Relaxed structures: Im-3m Li(100) on I4/mcm Ta2Si(101)

8 cells of Li(100) on 4 of Ta2Si(101), with [01-1] along [1-1-1]; the film is strained by +2.4% and −0.9% in the plane and −0.8% along its normal. The learned potential PET-MAD placed the film on the substrate, for up to three pairs of terminations. DFT then relaxed up to 6 Å on each side of the interface, with the rest of the substrate held and the rest of the film rigid, and the same atoms of each slab alone.

The interface (Li56Si24Ta48), relaxed in r2SCAN+rVV10:
128
Lattice="5.0281 0 0 0.0279 19.4666 0 0 0 34.56" pbc="T T F"
Si 0.521 0.438 6.535
Si 1.785 5.304 6.535
Si 3.049 10.171 6.535
Si 4.313 15.038 6.535
Ta 4.24 4.57 6.616
Ta 0.476 9.437 6.616
Ta 1.74 14.304 6.616
Ta 3.004 19.17 6.616
Ta 1.893 2.671 7.175
Ta 3.157 7.538 7.175
Ta 4.421 12.405 7.175
Ta 0.657 17.271 7.175
Ta 4.339 2.1 8.318
Ta 0.575 6.966 8.318
Ta 1.839 11.833 8.318
Ta 3.103 16.7 8.318
Si 0.666 4.367 8.696
Si 1.93 9.234 8.696
Si 3.194 14.101 8.696
Si 4.458 18.967 8.696
Ta 1.887 0.18 9.006
Ta 3.151 5.046 9.006
Ta 4.415 9.913 9.006
Ta 0.651 14.78 9.006
Ta 1.891 2.678 10.252
Ta 3.155 7.544 10.252
Ta 4.419 12.411 10.252
Ta 0.655 17.278 10.252
Si 4.412 3.393 10.606
Si 0.648 8.26 10.606
Si 1.912 13.127 10.606
Si 3.176 17.993 10.606
Ta 4.467 0.783 10.975
Ta 0.703 5.65 10.975
Ta 1.967 10.517 10.975
Ta 3.231 15.383 10.975
Ta 1.901 0.171 12.224
Ta 3.165 5.039 12.234
Ta 4.421 9.904 12.23
Ta 0.657 14.769 12.221
Si 3.179 2.432 12.57
Si 4.439 7.299 12.575
Si 0.662 12.169 12.572
Si 1.935 17.029 12.562
Ta 0.67 3.128 12.894
Ta 1.928 7.993 12.9
Ta 3.179 12.865 12.894
Ta 4.454 17.729 12.884
Ta 4.432 0.78 14.184
Ta 0.654 5.65 14.198
Ta 1.883 10.515 14.186
Ta 3.17 15.382 14.186
Si 1.903 1.465 14.508
Si 3.154 6.337 14.522
Si 4.382 11.209 14.513
Si 0.64 16.064 14.495
Ta 1.992 18.32 14.841
Ta 3.242 3.724 14.86
Ta 4.479 8.603 14.866
Ta 0.694 13.466 14.866
Ta 0.636 3.076 16.094
Ta 1.873 7.954 16.109
Ta 3.109 12.847 16.09
Ta 4.416 17.692 16.057
Si 0.71 0.453 16.545
Si 3.179 10.215 16.535
Si 1.969 5.321 16.55
Si 4.448 15.097 16.572
Ta 1.988 15.799 16.639
Ta 3.274 1.227 16.662
Ta 4.541 6.125 16.674
Ta 0.725 10.989 16.665
Li 2.075 18.243 17.788
Li 3.367 3.764 17.884
Li 4.516 8.668 17.869
Li 0.63 13.457 17.903
Li 1.158 1.724 18.605
Li 2.283 6.574 18.635
Li 3.153 11.489 18.61
Li 4.599 18.957 18.741
Li 4.781 16.314 18.81
Li 0.924 4.361 18.967
Li 2.909 14.134 19.022
Li 1.938 9.196 19.108
Li 4.681 6.919 19.789
Li 0.36 11.571 19.796
Li 3.894 2.04 19.858
Li 2.206 19.227 20.228
Li 2.13 16.476 20.769
Li 4.395 9.402 21.24
Li 4.834 14.244 21.224
Li 4.226 4.599 21.251
Li 1.681 2.376 21.413
Li 2.417 11.996 21.389
Li 2.041 7.008 21.459
Li 4.702 19.121 21.548
Li 4.538 2.165 23.072
Li 2.028 4.598 23.072
Li 4.545 7.032 23.072
Li 2.034 9.465 23.072
Li 4.552 11.899 23.072
Li 2.042 14.332 23.072
Li 4.559 16.765 23.072
Li 2.049 19.199 23.072
Li 2.022 2.167 24.744
Li 4.539 4.6 24.744
Li 2.029 7.034 24.744
Li 4.546 9.467 24.744
Li 2.036 11.9 24.744
Li 4.553 14.334 24.744
Li 2.043 16.767 24.744
Li 4.56 19.2 24.744
Li 4.535 2.172 26.399
Li 2.024 4.605 26.399
Li 4.542 7.039 26.399
Li 2.031 9.472 26.399
Li 4.549 11.905 26.399
Li 2.038 14.339 26.399
Li 4.556 16.772 26.399
Li 2.045 19.205 26.399
Li 2.017 2.173 28.232
Li 4.534 4.606 28.232
Li 2.024 7.04 28.232
Li 4.541 9.473 28.232
Li 2.031 11.906 28.232
Li 4.548 14.34 28.232
Li 2.038 16.773 28.232
Li 4.555 19.206 28.232

The strained slab of Im-3m Li(100) alone (Li56), relaxed in r2SCAN+rVV10:
56
Lattice="5.0281 0 0 0.0279 19.4666 0 0 0 24" pbc="T T F"
Li 2.048 2.144 6.839
Li 4.566 4.577 6.839
Li 2.055 7.011 6.839
Li 4.573 9.444 6.839
Li 2.062 11.877 6.839
Li 4.58 14.311 6.839
Li 2.069 16.744 6.839
Li 4.587 19.177 6.839
Li 4.566 2.142 8.673
Li 2.055 4.576 8.673
Li 4.573 7.009 8.673
Li 2.062 9.442 8.673
Li 4.58 11.876 8.673
Li 2.069 14.309 8.673
Li 4.587 16.742 8.673
Li 2.076 19.176 8.673
Li 2.054 2.139 10.329
Li 4.572 4.572 10.329
Li 2.061 7.005 10.329
Li 4.579 9.438 10.329
Li 2.068 11.872 10.329
Li 4.585 14.305 10.329
Li 2.075 16.738 10.329
Li 4.593 19.172 10.329
Li 4.57 2.136 12.001
Li 2.059 4.57 12.001
Li 4.577 7.003 12.001
Li 2.066 9.436 12.001
Li 4.584 11.87 12.001
Li 2.073 14.303 12.001
Li 4.591 16.736 12.001
Li 2.08 19.17 12.001
Li 2.054 2.138 13.672
Li 4.571 4.571 13.672
Li 2.06 7.005 13.672
Li 4.578 9.438 13.672
Li 2.067 11.871 13.672
Li 4.585 14.305 13.672
Li 2.074 16.738 13.672
Li 4.592 19.171 13.672
Li 4.566 2.143 15.328
Li 2.056 4.576 15.328
Li 4.573 7.01 15.328
Li 2.063 9.443 15.328
Li 4.58 11.876 15.328
Li 2.07 14.31 15.328
Li 4.587 16.743 15.328
Li 2.077 19.176 15.328
Li 2.048 2.144 17.161
Li 4.566 4.578 17.161
Li 2.055 7.011 17.161
Li 4.573 9.444 17.161
Li 2.062 11.877 17.161
Li 4.58 14.311 17.161
Li 2.069 16.744 17.161
Li 4.587 19.178 17.161
